Relaxed structures from a DFT study of cyclo[C(C(CH3)2)CHCHC(CH3)CHCH] adsorbed on Ru(0001)

They can include metastable forms and reference structures, such as a clean host or a free molecule. Learned potentials proposed many of the starting structures, and made any amorphous part.

A slab (C10H13Ru100), relaxed in rev-vdW-DF2 with the first 50 atoms held:
123
Lattice="13.5531 0 0 -6.7765 11.7373 0 0 0 22.5" pbc="T T F"
Ru 0 1.565 6
Ru 2.711 1.565 6
Ru 5.421 1.565 6
Ru 8.132 1.565 6
Ru 10.842 1.565 6
Ru -1.355 3.912 6
Ru 1.355 3.912 6
Ru 4.066 3.912 6
Ru 6.777 3.912 6
Ru 9.487 3.912 6
Ru -2.711 6.26 6
Ru 0 6.26 6
Ru 2.711 6.26 6
Ru 5.421 6.26 6
Ru 8.132 6.26 6
Ru -4.066 8.607 6
Ru -1.355 8.607 6
Ru 1.355 8.607 6
Ru 4.066 8.607 6
Ru 6.776 8.607 6
Ru -5.421 10.955 6
Ru -2.711 10.955 6
Ru 0 10.955 6
Ru 2.711 10.955 6
Ru 5.421 10.955 6
Ru 1.355 0.782 8.138
Ru 4.066 0.782 8.138
Ru 6.777 0.782 8.138
Ru 9.487 0.782 8.138
Ru 12.198 0.782 8.138
Ru 0 3.13 8.138
Ru 2.711 3.13 8.138
Ru 5.421 3.13 8.138
Ru 8.132 3.13 8.138
Ru 10.843 3.13 8.138
Ru -1.355 5.477 8.138
Ru 1.355 5.477 8.138
Ru 4.066 5.477 8.138
Ru 6.777 5.477 8.138
Ru 9.487 5.477 8.138
Ru -2.711 7.825 8.138
Ru 0 7.825 8.138
Ru 2.711 7.825 8.138
Ru 5.421 7.825 8.138
Ru 8.132 7.825 8.138
Ru -4.066 10.172 8.138
Ru -1.355 10.172 8.138
Ru 1.355 10.172 8.138
Ru 4.066 10.172 8.138
Ru 6.777 10.172 8.138
Ru -2.715 10.955 10.246
Ru -0.004 1.567 10.284
Ru 2.702 1.568 10.27
Ru 5.423 1.56 10.273
Ru 8.123 1.56 10.28
Ru 10.843 1.565 10.282
Ru -1.354 3.914 10.273
Ru 1.355 3.916 10.275
Ru 4.066 3.918 10.275
Ru 6.778 3.915 10.273
Ru 9.487 3.914 10.282
Ru -2.711 6.257 10.284
Ru 0.003 6.259 10.276
Ru 2.714 6.262 10.274
Ru 5.42 6.264 10.273
Ru 8.13 6.263 10.279
Ru -4.063 8.607 10.275
Ru -1.357 8.599 10.269
Ru 1.358 8.607 10.274
Ru 4.068 8.605 10.272
Ru 6.775 8.608 10.268
Ru -5.422 10.958 10.276
Ru -0.003 10.96 10.273
Ru 2.713 10.956 10.274
Ru 5.422 10.952 10.279
Ru 1.31 0.814 12.348
Ru 9.513 0.787 12.334
Ru 12.195 0.778 12.343
Ru 0.006 3.131 12.34
Ru 8.149 3.149 12.333
Ru 10.847 3.131 12.34
Ru 2.694 3.171 12.33
Ru 5.419 3.175 12.329
Ru -1.35 5.482 12.341
Ru 1.359 5.479 12.342
Ru 4.069 5.479 12.342
Ru 6.78 5.485 12.339
Ru 9.481 5.478 12.343
Ru -2.703 7.773 12.348
Ru 0.031 7.79 12.33
Ru 2.713 7.827 12.343
Ru 5.42 7.824 12.343
Ru 8.108 7.803 12.333
Ru 1.396 10.148 12.329
Ru 4.075 10.17 12.34
Ru 6.745 10.166 12.333
Ru 4.051 0.827 12.353
Ru 6.8 0.796 12.412
Ru -1.323 10.136 12.352
Ru -4.088 10.158 12.383
C -2.647 9.572 14.433
C -3.875 11.683 14.438
C 4.138 0.691 14.492
C -3.924 10.242 14.535
C -1.387 10.277 14.49
C -1.356 11.735 14.486
C 6.68 0.73 14.626
H 1.989 0.49 14.73
H 5.84 2.778 14.744
H -2.625 8.508 14.722
H 1.267 10.725 14.753
H 4.087 1.695 14.916
H -0.54 9.736 14.912
H 8.779 0.554 15.131
H 7.563 2.642 15.131
H 8.43 8.513 15.061
H 7.539 10.056 15.081
C 6.595 2.125 15.226
C 1.074 11.706 15.23
C -5.043 9.586 15.307
H 6.343 2.078 16.305
H 0.908 11.517 16.31
H -4.862 9.675 16.394

A slab (C10H13Ru100), relaxed in rev-vdW-DF2 with the first 50 atoms held:
123
Lattice="13.5531 0 0 -6.7765 11.7373 0 0 0 22.5" pbc="T T F"
Ru 0 1.565 6
Ru 2.711 1.565 6
Ru 5.421 1.565 6
Ru 8.132 1.565 6
Ru 10.842 1.565 6
Ru -1.355 3.912 6
Ru 1.355 3.912 6
Ru 4.066 3.912 6
Ru 6.777 3.912 6
Ru 9.487 3.912 6
Ru -2.711 6.26 6
Ru 0 6.26 6
Ru 2.711 6.26 6
Ru 5.421 6.26 6
Ru 8.132 6.26 6
Ru -4.066 8.607 6
Ru -1.355 8.607 6
Ru 1.355 8.607 6
Ru 4.066 8.607 6
Ru 6.776 8.607 6
Ru -5.421 10.955 6
Ru -2.711 10.955 6
Ru 0 10.955 6
Ru 2.711 10.955 6
Ru 5.421 10.955 6
Ru 1.355 0.782 8.138
Ru 4.066 0.782 8.138
Ru 6.777 0.782 8.138
Ru 9.487 0.782 8.138
Ru 12.198 0.782 8.138
Ru 0 3.13 8.138
Ru 2.711 3.13 8.138
Ru 5.421 3.13 8.138
Ru 8.132 3.13 8.138
Ru 10.843 3.13 8.138
Ru -1.355 5.477 8.138
Ru 1.355 5.477 8.138
Ru 4.066 5.477 8.138
Ru 6.777 5.477 8.138
Ru 9.487 5.477 8.138
Ru -2.711 7.825 8.138
Ru 0 7.825 8.138
Ru 2.711 7.825 8.138
Ru 5.421 7.825 8.138
Ru 8.132 7.825 8.138
Ru -4.066 10.172 8.138
Ru -1.355 10.172 8.138
Ru 1.355 10.172 8.138
Ru 4.066 10.172 8.138
Ru 6.777 10.172 8.138
Ru 0.005 1.571 10.279
Ru 2.71 1.567 10.268
Ru 5.415 1.571 10.279
Ru 8.139 1.566 10.275
Ru 10.833 1.566 10.275
Ru -1.358 3.914 10.278
Ru 1.354 3.913 10.278
Ru 4.066 3.914 10.277
Ru 6.778 3.915 10.279
Ru 9.486 3.916 10.275
Ru -2.715 6.261 10.274
Ru -0.006 6.26 10.277
Ru 2.71 6.266 10.268
Ru 5.425 6.259 10.277
Ru 8.135 6.261 10.274
Ru -4.067 8.606 10.273
Ru -1.36 8.607 10.273
Ru 1.346 8.599 10.254
Ru 4.075 8.6 10.255
Ru 6.779 8.607 10.273
Ru -5.419 10.956 10.275
Ru -2.715 10.957 10.275
Ru -0.003 10.963 10.269
Ru 2.709 10.957 10.274
Ru 5.421 10.962 10.27
Ru 1.359 0.784 12.339
Ru 4.064 0.785 12.34
Ru 6.733 0.806 12.324
Ru 12.241 0.805 12.325
Ru 0.003 3.142 12.339
Ru 2.712 3.13 12.338
Ru 5.419 3.141 12.34
Ru 8.126 3.154 12.334
Ru 10.847 3.155 12.334
Ru -1.355 5.479 12.343
Ru 1.347 5.453 12.33
Ru 4.075 5.454 12.33
Ru 6.778 5.478 12.344
Ru 9.487 5.483 12.345
Ru -2.705 7.828 12.341
Ru -0.046 7.805 12.343
Ru 5.469 7.8 12.344
Ru 8.126 7.83 12.342
Ru -4.065 10.167 12.343
Ru -1.399 10.189 12.328
Ru 6.819 10.188 12.328
Ru 9.489 0.811 12.426
Ru 2.711 7.807 12.374
Ru 1.303 10.175 12.369
Ru 4.116 10.175 12.368
C 1.485 8.883 14.443
C 3.929 8.871 14.442
C 2.704 8.098 14.519
C 1.471 10.32 14.513
C 3.958 10.308 14.513
C 2.718 11.079 14.514
C 9.501 0.787 14.663
H 4.855 8.349 14.728
H 0.554 8.37 14.73
H 7.312 1.093 14.803
H 11.696 1.073 14.781
H 0.574 10.787 14.919
H 4.86 10.765 14.919
H 8.298 2.53 15.113
H 10.725 2.518 15.105
H 1.807 6.218 15.123
H 3.587 6.214 15.131
C 10.754 1.424 15.242
C 8.26 1.436 15.253
C 2.697 6.83 15.341
H 8.2 1.242 16.343
H 10.825 1.226 16.331
H 2.692 7.072 16.42

A slab (C10H13Ru100), relaxed in rev-vdW-DF2 with the first 50 atoms held:
123
Lattice="13.5531 0 0 -6.7765 11.7373 0 0 0 22.5" pbc="T T F"
Ru 0 1.565 6
Ru 2.711 1.565 6
Ru 5.421 1.565 6
Ru 8.132 1.565 6
Ru 10.842 1.565 6
Ru -1.355 3.912 6
Ru 1.355 3.912 6
Ru 4.066 3.912 6
Ru 6.777 3.912 6
Ru 9.487 3.912 6
Ru -2.711 6.26 6
Ru 0 6.26 6
Ru 2.711 6.26 6
Ru 5.421 6.26 6
Ru 8.132 6.26 6
Ru -4.066 8.607 6
Ru -1.355 8.607 6
Ru 1.355 8.607 6
Ru 4.066 8.607 6
Ru 6.776 8.607 6
Ru -5.421 10.955 6
Ru -2.711 10.955 6
Ru 0 10.955 6
Ru 2.711 10.955 6
Ru 5.421 10.955 6
Ru 1.355 0.782 8.138
Ru 4.066 0.782 8.138
Ru 6.777 0.782 8.138
Ru 9.487 0.782 8.138
Ru 12.198 0.782 8.138
Ru 0 3.13 8.138
Ru 2.711 3.13 8.138
Ru 5.421 3.13 8.138
Ru 8.132 3.13 8.138
Ru 10.843 3.13 8.138
Ru -1.355 5.477 8.138
Ru 1.355 5.477 8.138
Ru 4.066 5.477 8.138
Ru 6.777 5.477 8.138
Ru 9.487 5.477 8.138
Ru -2.711 7.825 8.138
Ru 0 7.825 8.138
Ru 2.711 7.825 8.138
Ru 5.421 7.825 8.138
Ru 8.132 7.825 8.138
Ru -4.066 10.172 8.138
Ru -1.355 10.172 8.138
Ru 1.355 10.172 8.138
Ru 4.066 10.172 8.138
Ru 6.777 10.172 8.138
Ru 0.001 1.565 10.277
Ru 2.714 1.564 10.273
Ru 5.417 1.565 10.28
Ru 8.127 1.566 10.283
Ru 10.837 1.562 10.278
Ru -1.362 3.916 10.265
Ru 1.352 3.919 10.272
Ru 4.063 3.913 10.275
Ru 6.77 3.913 10.276
Ru 9.487 3.914 10.278
Ru 8.13 6.244 10.28
Ru -2.712 6.261 10.272
Ru -0.002 6.261 10.274
Ru 2.707 6.263 10.278
Ru 5.417 6.257 10.283
Ru -4.06 8.623 10.271
Ru -1.36 8.609 10.275
Ru 1.353 8.612 10.271
Ru 4.063 8.617 10.284
Ru 6.773 8.593 10.259
Ru -2.718 10.948 10.264
Ru -5.401 10.96 10.264
Ru -0.004 10.953 10.279
Ru 2.703 10.952 10.275
Ru 5.407 10.959 10.259
Ru 4.06 0.782 12.334
Ru 6.766 0.778 12.337
Ru 9.438 0.806 12.339
Ru 2.703 3.134 12.335
Ru 5.41 3.122 12.342
Ru 8.129 3.136 12.338
Ru 0 3.18 12.327
Ru 10.837 3.159 12.334
Ru -1.363 5.484 12.342
Ru 1.356 5.481 12.341
Ru 4.063 5.477 12.34
Ru 6.77 5.463 12.343
Ru 9.495 5.456 12.335
Ru -2.682 7.82 12.332
Ru 0.001 7.823 12.343
Ru 2.691 7.816 12.338
Ru 5.42 7.778 12.331
Ru 8.159 7.774 12.327
Ru 6.771 10.129 12.328
Ru -1.359 10.171 12.339
Ru 1.318 10.156 12.341
Ru 1.375 0.837 12.356
Ru 12.199 0.816 12.366
Ru -4.101 10.149 12.447
Ru 4.057 10.167 12.423
C 0.103 0.118 14.341
H 8.244 7.785 14.436
C 6.097 9.533 14.444
C 7.22 10.442 14.431
C 12.299 0.597 14.527
C -4.898 9.997 14.546
H 0.894 0.848 14.595
C 4.716 9.998 14.577
H 9.514 1.031 14.749
H 6.271 8.49 14.73
C 4.434 11.391 14.653
H 12.165 1.588 14.969
H 3.999 9.304 15.024
H 2.802 0.204 15.082
H -3.728 8.251 15.109
C -4.779 8.565 15.051
C 9.924 0.134 15.265
H 2.374 11.093 15.266
C -4.028 10.899 15.427
H -2.995 10.521 15.45
H 8.32 8.453 16.058
H 10.112 0.453 16.307
H -4.416 10.9 16.467
